Relaxed crystal structures

Ba4IrO6(O2) (C2/m), relaxed in r2SCAN:
{"group": "C2/m", "cell": {"a": 10.452, "b": 6.035, "c": 7.441, "beta": 118.36}, "sites": [["Ir", "2a", 0, 0, 0], ["Ba", "4i", 0.3746, 0, 0.1235], ["Ba", "4i", 0.1763, 0, 0.5317], ["O", "4i", 0.9062, 0, 0.1712], ["O", "8j", 0.1338, 0.2251, 0.1794], ["O", "4h", 0.5, 0.1237, 0.5]]}

BaIrO4 (P1), relaxed in r2SCAN:
{"group": "P1", "cell": {"a": 7.46, "b": 8.868, "c": 9.016, "alpha": 60.9, "beta": 89.84, "gamma": 89.87}, "sites": [["Ba", "1a", 0, 0, 0], ["Ba", "1a", 0.0005, 0.1501, 0.3633], ["Ba", "1a", 0.4965, 0.6415, 0.5153], ["Ba", "1a", 0.4995, 0.1801, 0.3759], ["Ba", "1a", 0.5005, 0.0327, 0.9362], ["Ba", "1a", 0.9978, 0.5296, 0.5509], ["Ir", "1a", 0.249, 0.5957, 0.1968], ["Ir", "1a", 0.2524, 0.3607, 0.9531], ["Ir", "1a", 0.2528, 0.8333, 0.7263], ["Ir", "1a", 0.745, 0.5967, 0.1973], ["Ir", "1a", 0.7486, 0.3617, 0.9535], ["Ir", "1a", 0.7494, 0.8326, 0.7234], ["O", "1a", 0.1901, 0.7537, 0.2669], ["O", "1a", 0.1953, 0.5959, 0.7686], ["O", "1a", 0.1985, 0.2844, 0.8008], ["O", "1a", 0.2202, 0.7778, 0.9622], ["O", "1a", 0.2684, 0.8932, 0.4977], ["O", "1a", 0.2911, 0.1355, 0.1294], ["O", "1a", 0.2934, 0.4233, 0.4176], ["O", "1a", 0.3041, 0.4378, 0.1142], ["O", "1a", 0.3075, 0.0556, 0.6746], ["O", "1a", 0.498, 0.6834, 0.1777], ["O", "1a", 0.4987, 0.3871, 0.8673], ["O", "1a", 0.4987, 0.751, 0.7678], ["O", "1a", 0.6841, 0.0518, 0.6729], ["O", "1a", 0.6933, 0.4392, 0.1145], ["O", "1a", 0.7037, 0.1381, 0.1278], ["O", "1a", 0.7044, 0.4225, 0.419], ["O", "1a", 0.7346, 0.8919, 0.4943], ["O", "1a", 0.7786, 0.7872, 0.9626], ["O", "1a", 0.7991, 0.5964, 0.778], ["O", "1a", 0.8005, 0.2848, 0.8006], ["O", "1a", 0.8052, 0.7535, 0.2678], ["O", "1a", 0.9982, 0.5095, 0.2318], ["O", "1a", 0.999, 0.3189, 0.0342], ["O", "1a", 0.9987, 0.9089, 0.6919]]}

Ba5Ir2O10 (C2221), relaxed in r2SCAN:
{"group": "C222_1", "cell": {"a": 6.002, "b": 10.365, "c": 17.826}, "sites": [["Ir", "8c", 0.0072, 0.3327, 0.1782], ["Ba", "8c", 0.0071, -0.001, 0.1326], ["Ba", "8c", 0.9769, 0.3371, 0.9846], ["Ba", "4b", 0, 0.6655, 0.25], ["O", "4a", 0.1312, 0, 0], ["O", "8c", 0.0204, 0.4882, 0.1193], ["O", "8c", 0.2416, 0.2608, 0.116], ["O", "8c", 0.7835, 0.2568, 0.1162], ["O", "4b", 0, 0.1788, 0.25], ["O", "8c", 0.2346, 0.404, 0.2508]]}

Ba3Ir2O9 (P63/mmc), relaxed in r2SCAN:
{"group": "P6_3/mmc", "cell": {"a": 5.791, "c": 14.064}, "sites": [["Ir", "4e", 0, 0, 0.1502], ["Ba", "2c", "1/3", "2/3", 0.25], ["Ba", "4f", "2/3", "1/3", 0.0735], ["O", "6h", 0.852, 0.704, 0.25], ["O", "12k", 0.1618, 0.3236, 0.0862]]}

Ba4IrO6(O2) (P21/m), relaxed in r2SCAN:
{"group": "P2_1/m", "cell": {"a": 5.981, "b": 13.25, "c": 6.048, "beta": 119.92}, "sites": [["Ir", "2a", 0, 0, 0], ["Ba", "4f", 0.3322, 0.0612, 0.6663], ["Ba", "2e", -0.0151, 0.25, 0.0028], ["Ba", "2e", 0.6703, 0.25, 0.3492], ["O", "4f", 0.8522, 0.0842, 0.6955], ["O", "4f", 0.2993, 0.0915, 0.1559], ["O", "4f", 0.8289, 0.0843, 0.1348], ["O", "2e", 0.4592, 0.25, 0.6762], ["O", "2e", 0.1739, 0.25, 0.5575]]}

Ba4IrO6(O2) (P3121), relaxed in r2SCAN:
{"group": "P3_121", "cell": {"a": 6.039, "c": 19.643}, "sites": [["Ir", "3a", 0.3299, 0, "1/3"], ["Ba", "6c", 0.6709, 0.6686, 0.3747], ["Ba", "6c", 0.3435, 0.0026, 0.5107], ["O", "6c", 0.171, 0.6961, 0.39], ["O", "6c", 0.6281, 0.1445, 0.3917], ["O", "6c", 0.1748, 0.143, 0.3946], ["O", "6c", 0.4461, 0.1422, 0.834]]}

Ba3IrO6 (P63/mmc), relaxed in r2SCAN:
{"group": "P6_3/mmc", "cell": {"a": 5.813, "c": 12.305}, "sites": [["Ba", "2c", "1/3", "2/3", 0.25], ["Ba", "4f", "1/3", "2/3", 0.5698], ["Ir", "2a", 0, 0, 0], ["O", "12k", 0.1578, 0.3156, 0.09]]}

Ba7Ir2O12(O2) (C2), relaxed in r2SCAN:
{"group": "C2", "cell": {"a": 10.347, "b": 5.983, "c": 12.397, "beta": 89.81}, "sites": [["Ba", "2a", 0, 0, 0], ["Ir", "4c", 0.6653, 0.0006, 0.2328], ["Ba", "4c", 0.3338, -0.0001, 0.1636], ["Ba", "4c", -0.0007, -0.002, 0.3028], ["Ba", "4c", 0.6704, 0.9922, 0.518], ["O", "4c", 0.5136, -0.0096, 0.3303], ["O", "4c", 0.7352, 0.2393, 0.3232], ["O", "4c", 0.7515, 0.7788, 0.3231], ["O", "4c", 0.8144, 0.0198, 0.1408], ["O", "4c", 0.5771, 0.2154, 0.144], ["O", "4c", 0.5953, 0.7643, 0.1457], ["O", "4c", 0.0718, 0.043, 0.5002]]}

Ba11Ir3O18(O2)2 (C2221), relaxed in r2SCAN:
{"group": "C222_1", "cell": {"a": 5.968, "b": 10.33, "c": 38.544}, "sites": [["Ir", "4a", -0.005, 0, 0], ["Ir", "8c", 0.0002, 0.665, 0.1726], ["Ba", "8c", 0.0001, 0.3341, 0.021], ["Ba", "8c", 0.0055, 0.0008, 0.0908], ["Ba", "8c", -0.0045, 0.6709, 0.0807], ["Ba", "8c", -0.0012, 0.3333, 0.1489], ["Ba", "8c", -0.0025, 0.9995, 0.1908], ["Ba", "4b", 0, 0.3316, 0.25], ["O", "8c", 0.9887, 0.8472, 0.0292], ["O", "8c", 0.2222, 0.0732, 0.0299], ["O", "8c", 0.7668, 0.0727, 0.0314], ["O", "8c", 0.0879, 0.2797, 0.0853], ["O", "8c", 0.8721, 0.3514, 0.0848], ["O", "8c", 0.7766, 0.5814, 0.1425], ["O", "8c", 0.9846, 0.8186, 0.1425], ["O", "8c", 0.2333, 0.5942, 0.1406], ["O", "8c", 0.0239, 0.5113, 0.2004], ["O", "8c", 0.2259, 0.749, 0.2], ["O", "8c", 0.7636, 0.7316, 0.201]]}

Ba3IrO6 (R-3), relaxed in r2SCAN:
{"group": "R-3", "cell": {"a": 5.931, "c": 17.417}, "sites": [["Ir", "3a", 0, 0, 0], ["Ba", "3b", 0, 0, 0.5], ["Ba", "6c", 0, 0, 0.2791], ["O", "18f", 0.122, 0.3082, 0.0629]]}

Ba10Ir3O18(O2) (C2), relaxed in PBEsol:
{"group": "C2", "cell": {"a": 10.16, "b": 5.9, "c": 19.418, "beta": 110.29}, "sites": [["Ir", "2a", 0, 0, 0], ["Ir", "4c", 0.544, -0.0001, 0.319], ["Ba", "4c", 0.3664, 0.0002, 0.0504], ["Ba", "4c", 0.7719, -0.0003, 0.1594], ["Ba", "4c", 0.1818, -0.0009, 0.2729], ["Ba", "4c", 0.9099, 0.9974, 0.3663], ["Ba", "4c", 0.6795, 0.9927, 0.5125], ["O", "4c", 0.8845, -0.0001, 0.0607], ["O", "4c", 0.1187, 0.2339, 0.0596], ["O", "4c", 0.1188, 0.7662, 0.0596], ["O", "4c", 0.6528, 0.0178, 0.256], ["O", "4c", 0.4145, 0.2174, 0.2584], ["O", "4c", 0.4326, 0.7618, 0.2595], ["O", "4c", 0.4352, 0.99, 0.3856], ["O", "4c", 0.6571, 0.2404, 0.3805], ["O", "4c", 0.6723, 0.775, 0.3805], ["O", "4c", 0.0724, 0.04, 0.5001]]}

Ba3IrO6 (R-3), relaxed in HSE06:
{"group": "R-3", "cell": {"a": 5.914, "c": 17.393}, "sites": [["Ir", "3a", 0, 0, 0], ["Ba", "3b", 0, 0, 0.5], ["Ba", "6c", 0, 0, 0.2802], ["O", "18f", 0.1177, 0.3066, 0.0625]]}

Ba3IrO6 (C2/m), relaxed in r2SCAN:
{"group": "C2/m", "cell": {"a": 10.491, "b": 6.074, "c": 6.325, "beta": 123.43}, "sites": [["Ba", "2a", 0, 0, 0], ["Ba", "4i", 0.2413, 0, 0.7271], ["Ir", "2d", 0, 0.5, 0.5], ["O", "4i", 0.2924, 0, 0.2046], ["O", "8j", 0.0539, 0.2756, 0.3451]]}

Ba3IrO6 (I4/m), relaxed in r2SCAN:
{"group": "I4/m", "cell": {"a": 13.653, "c": 8.835}, "sites": [["Ir", "2a", 0, 0, 0], ["Ir", "8h", 0.4085, 0.8047, 0], ["Ba", "2b", 0, 0, 0.5], ["Ba", "8h", 0.2579, 0.0893, 0], ["Ba", "4d", 0, 0.5, 0.25], ["Ba", "16i", 0.2211, 0.8972, 0.2736], ["O", "4e", 0, 0, 0.2151], ["O", "8h", 0.1293, 0.9362, 0], ["O", "8h", 0.3516, 0.931, 0], ["O", "8h", 0.2803, 0.741, 0], ["O", "8h", 0.5389, 0.8618, 0], ["O", "8h", 0.473, 0.6803, 0], ["O", "16i", 0.4065, 0.8029, 0.2207]]}
